Relaxed structures: P6/mmm BaAg5(11-21) on I41/a CaWO4(001)

1 cell of BaAg5(11-21) on 2 of CaWO4(001), with [2-1-1-3] along [110]; the film is strained by +3.5% and −3.2% in the plane and +0.2% along its normal. The learned potential PET-MAD placed the film on the substrate, for up to three pairs of terminations. DFT then relaxed up to 6 Å on each side of the interface, with the rest of the substrate held and the rest of the film rigid, and the same atoms of each slab alone.

The interface (25 Ag, 5 Ba, 14 Ca, 56 O and 14 W atoms), relaxed in r2SCAN+rVV10:
114
Lattice="5.2217 5.2217 0 -5.2217 5.2217 0 0 0 46.08" pbc="T T F"
O -0.893 1.166 7.133
O 0.888 4.069 7.133
O -0.893 6.388 7.133
O 0.888 9.291 7.133
W -0.005 0.004 8.118
Ca 2.607 2.612 8.142
W -0.005 5.226 8.118
Ca 2.607 7.833 8.142
O -1.293 4.314 9.017
O 3.929 4.314 9.017
O -3.935 6.133 9.02
O 1.287 6.133 9.02
O -1.254 1.751 9.931
O 1.252 3.473 9.934
O -1.254 6.973 9.931
O 1.252 8.695 9.934
W -0.001 2.611 10.88
Ca -2.612 5.222 10.872
Ca 2.609 5.222 10.872
W -0.001 7.832 10.88
O 0.816 1.363 11.859
O -0.818 3.86 11.86
O 0.816 6.584 11.859
O -0.818 9.082 11.86
O -3.429 3.871 12.745
O 1.793 3.87 12.745
O -1.793 6.573 12.745
O 3.429 6.573 12.745
Ca 0 0 13.723
W -2.611 2.611 13.723
W 2.611 2.611 13.723
Ca 0 5.222 13.723
O 1.351 1.793 14.701
O -1.351 3.429 14.701
O 1.351 7.014 14.701
O -1.351 8.651 14.701
O -3.871 4.404 15.559
O 1.351 4.404 15.559
O -1.351 6.04 15.559
O 3.87 6.04 15.559
Ca 0 2.611 16.537
W -2.611 5.222 16.537
W 2.611 5.222 16.537
Ca 0 7.833 16.537
O -1.793 3.962 17.515
O 3.429 3.962 17.515
O -3.429 6.481 17.515
O 1.793 6.481 17.515
O -0.818 1.26 18.374
O 0.818 3.962 18.374
O -0.818 6.481 18.374
O 0.818 9.184 18.374
W 0 0 19.352
Ca -2.611 2.611 19.352
Ca 2.611 2.611 19.352
W 0 5.222 19.352
O -1.26 4.404 20.33
O 3.962 4.403 20.33
O -3.962 6.04 20.33
O 1.26 6.04 20.33
O -1.251 1.781 21.193
O 1.254 3.44 21.181
O -1.229 7.006 21.209
O 1.228 8.651 21.212
W 0.007 2.61 22.156
Ca -2.614 5.208 22.174
Ca 2.617 5.226 22.182
W 0 7.825 22.214
O 0.853 1.373 23.136
O -0.86 3.832 23.133
O 0.883 6.587 23.174
O -0.89 9.055 23.175
O -3.539 3.901 23.987
O 1.741 3.92 24
O -1.688 6.501 23.976
O 3.453 6.5 24.083
W -2.562 7.828 24.855
W 2.532 7.819 24.919
Ca 0.01 0.056 24.999
Ca 0.011 5.129 24.955
O 1.496 1.764 25.849
O -1.511 3.472 25.882
O -1.367 8.601 25.931
O 1.316 7.057 25.984
Ba -0.25 7.65 28.142
Ag -0.304 4.102 28.248
Ag -0.316 0.665 28.276
Ag 2.244 5.064 28.346
Ag -2.962 4.955 28.387
Ag -2.114 2.375 29.594
Ba 1.219 2.381 30.671
Ag -4.043 4.068 30.792
Ag -1.423 4.967 30.754
Ag 3.789 4.992 30.76
Ag 1.179 5.897 30.785
Ag -0.743 7.588 31.925
Ag 2.675 4.107 33.205
Ag 0.064 4.977 33.205
Ag -2.547 5.847 33.205
Ba 2.675 7.588 33.205
Ag 0.064 10.199 33.205
Ag 0.833 2.366 34.447
Ag -1.061 4.052 35.637
Ag -3.69 4.979 35.631
Ag 1.532 4.977 35.632
Ag 4.162 5.903 35.639
Ba -1.054 7.587 35.634
Ag 2.326 7.587 36.912
Ag 3.014 4.89 38.014
Ag -2.207 5.061 38.014
Ag 0.441 5.884 38.092
Ag 0.44 9.29 38.088
Ba 0.311 2.364 38.332
Ag -1.555 7.588 38.93

The strained slab of P6/mmm BaAg5(11-21) alone (25 Ag and 5 Ba atoms), relaxed in r2SCAN+rVV10:
30
Lattice="5.2217 5.2217 0 -5.2217 5.2217 0 0 0 24" pbc="T T F"
Ba -0.35 7.556 6.585
Ag -0.274 0.69 6.723
Ag -0.274 3.98 6.721
Ag -2.933 4.921 6.871
Ag 2.288 4.971 6.872
Ag -2.168 2.336 7.983
Ba 1.173 2.337 9.171
Ag -1.427 4.941 9.214
Ag 3.795 4.956 9.215
Ag 1.162 5.902 9.231
Ag 1.162 9.215 9.23
Ag -0.775 7.559 10.375
Ag 2.662 4.079 11.661
Ag 0.051 4.949 11.661
Ag -2.56 5.819 11.661
Ba 2.662 7.56 11.661
Ag 0.051 10.171 11.661
Ag 0.82 2.338 12.902
Ag -1.074 4.024 14.092
Ag 1.519 4.949 14.087
Ag -3.702 4.951 14.086
Ag 4.149 5.875 14.094
Ba -1.067 7.559 14.089
Ag 2.314 7.559 15.367
Ag 3.001 4.862 16.469
Ag -2.22 5.033 16.47
Ag 0.428 5.856 16.547
Ag 0.427 9.262 16.543
Ba 0.298 2.336 16.787
Ag -1.568 7.56 17.385

The interface (25 Ag, 5 Ba, 14 Ca, 56 O and 14 W atoms), relaxed in r2SCAN+rVV10:
114
Lattice="5.2217 5.2217 0 -5.2217 5.2217 0 0 0 44.8" pbc="T T F"
O -0.893 1.166 6.585
O 0.888 4.069 6.585
O -0.893 6.388 6.585
O 0.888 9.291 6.585
W -0.005 0.004 7.57
Ca 2.607 2.612 7.593
W -0.005 5.226 7.57
Ca 2.607 7.833 7.593
O -1.293 4.314 8.469
O 3.929 4.314 8.469
O -3.935 6.133 8.472
O 1.287 6.133 8.472
O -1.254 1.751 9.383
O 1.252 3.473 9.386
O -1.254 6.973 9.383
O 1.252 8.695 9.386
W -0.001 2.611 10.332
Ca -2.612 5.222 10.324
Ca 2.609 5.222 10.324
W -0.001 7.832 10.332
O 0.816 1.363 11.311
O -0.818 3.86 11.311
O 0.816 6.584 11.311
O -0.818 9.082 11.311
O -3.429 3.871 12.196
O 1.793 3.87 12.196
O -1.793 6.573 12.196
O 3.429 6.573 12.196
Ca 0 0 13.174
W -2.611 2.611 13.174
W 2.611 2.611 13.174
Ca 0 5.222 13.174
O 1.351 1.793 14.152
O -1.351 3.429 14.152
O 1.351 7.014 14.152
O -1.351 8.651 14.152
O -3.871 4.404 15.011
O 1.351 4.404 15.011
O -1.351 6.04 15.011
O 3.87 6.04 15.011
Ca 0 2.611 15.989
W -2.611 5.222 15.989
W 2.611 5.222 15.989
Ca 0 7.833 15.989
O -1.793 3.962 16.967
O 3.429 3.962 16.967
O -3.429 6.481 16.967
O 1.793 6.481 16.967
O -0.818 1.26 17.826
O 0.818 3.962 17.826
O -0.818 6.481 17.826
O 0.818 9.184 17.826
W 0 0 18.803
Ca -2.611 2.611 18.803
Ca 2.611 2.611 18.803
W 0 5.222 18.803
O -1.26 4.404 19.782
O 3.962 4.403 19.782
O -3.962 6.04 19.782
O 1.26 6.04 19.782
O 1.262 3.445 20.637
O -1.26 1.79 20.656
O -1.217 6.998 20.659
O 1.212 8.646 20.697
W 0.01 2.616 21.607
Ca -2.613 5.192 21.624
Ca 2.622 5.24 21.631
W -0.007 7.803 21.694
O 0.854 1.364 22.572
O -0.851 3.831 22.6
O 0.915 6.577 22.635
O -0.925 9.037 22.657
O -1.61 6.525 23.362
O -3.551 3.892 23.472
O 1.745 3.94 23.46
O 3.454 6.504 23.601
W -2.468 7.871 24.236
Ca 0.009 5.118 24.432
W 2.511 7.815 24.426
Ca 0.03 0.076 24.452
O 1.61 1.717 25.198
O -1.548 3.495 25.383
O -1.315 8.63 25.369
O 1.287 7.056 25.484
Ag 1.089 2.478 27.402
Ba -0.427 7.715 27.712
Ag -0.792 4.295 28.181
Ag 4.435 5.859 28.195
Ag 1.864 4.977 28.273
Ag -3.357 5.168 28.298
Ag 2.642 7.672 29.422
Ba 0.744 2.458 30.599
Ag 0.678 6.028 30.619
Ag 0.678 9.313 30.628
Ag -1.896 5.015 30.691
Ag 3.32 5.098 30.693
Ag -1.183 7.666 31.885
Ag 2.208 4.184 33.098
Ag -0.402 5.054 33.098
Ag 4.819 5.054 33.098
Ag -3.013 5.924 33.098
Ba 2.208 7.665 33.098
Ag 0.383 2.443 34.352
Ag -1.531 4.119 35.511
Ag 1.064 5.049 35.542
Ag -4.158 5.062 35.542
Ag 3.692 5.989 35.515
Ba -1.531 7.665 35.539
Ag 1.827 7.665 36.768
Ag -2.649 5.046 37.904
Ag 2.575 5.062 37.906
Ag -0.09 6.047 37.992
Ag -0.093 9.281 37.99
Ba 0.001 2.444 38.146

The strained slab of P6/mmm BaAg5(11-21) alone (25 Ag and 5 Ba atoms), relaxed in r2SCAN+rVV10:
30
Lattice="5.2217 5.2217 0 -5.2217 5.2217 0 0 0 24" pbc="T T F"
Ag 1.156 2.422 6.578
Ba -0.622 7.643 7.135
Ag -0.777 4.183 7.45
Ag 1.873 4.931 7.541
Ag -3.348 5.135 7.541
Ag 4.445 5.883 7.452
Ag 2.593 7.643 8.639
Ba 0.729 2.422 9.813
Ag -1.89 4.995 9.925
Ag 3.331 5.068 9.925
Ag 0.683 5.988 9.868
Ag 0.683 9.299 9.868
Ag -1.2 7.642 11.081
Ag 2.205 4.16 12.333
Ag -0.406 5.031 12.333
Ag 4.816 5.031 12.333
Ag -3.017 5.901 12.333
Ba 2.205 7.641 12.333
Ag 0.38 2.419 13.588
Ag -1.535 4.096 14.747
Ag -4.161 5.039 14.778
Ag 1.06 5.026 14.778
Ag 3.689 5.966 14.75
Ba -1.535 7.641 14.774
Ag 1.824 7.641 16.003
Ag -2.652 5.023 17.14
Ag 2.571 5.039 17.142
Ag -0.094 6.024 17.227
Ag -0.097 9.258 17.225
Ba -0.003 2.42 17.381
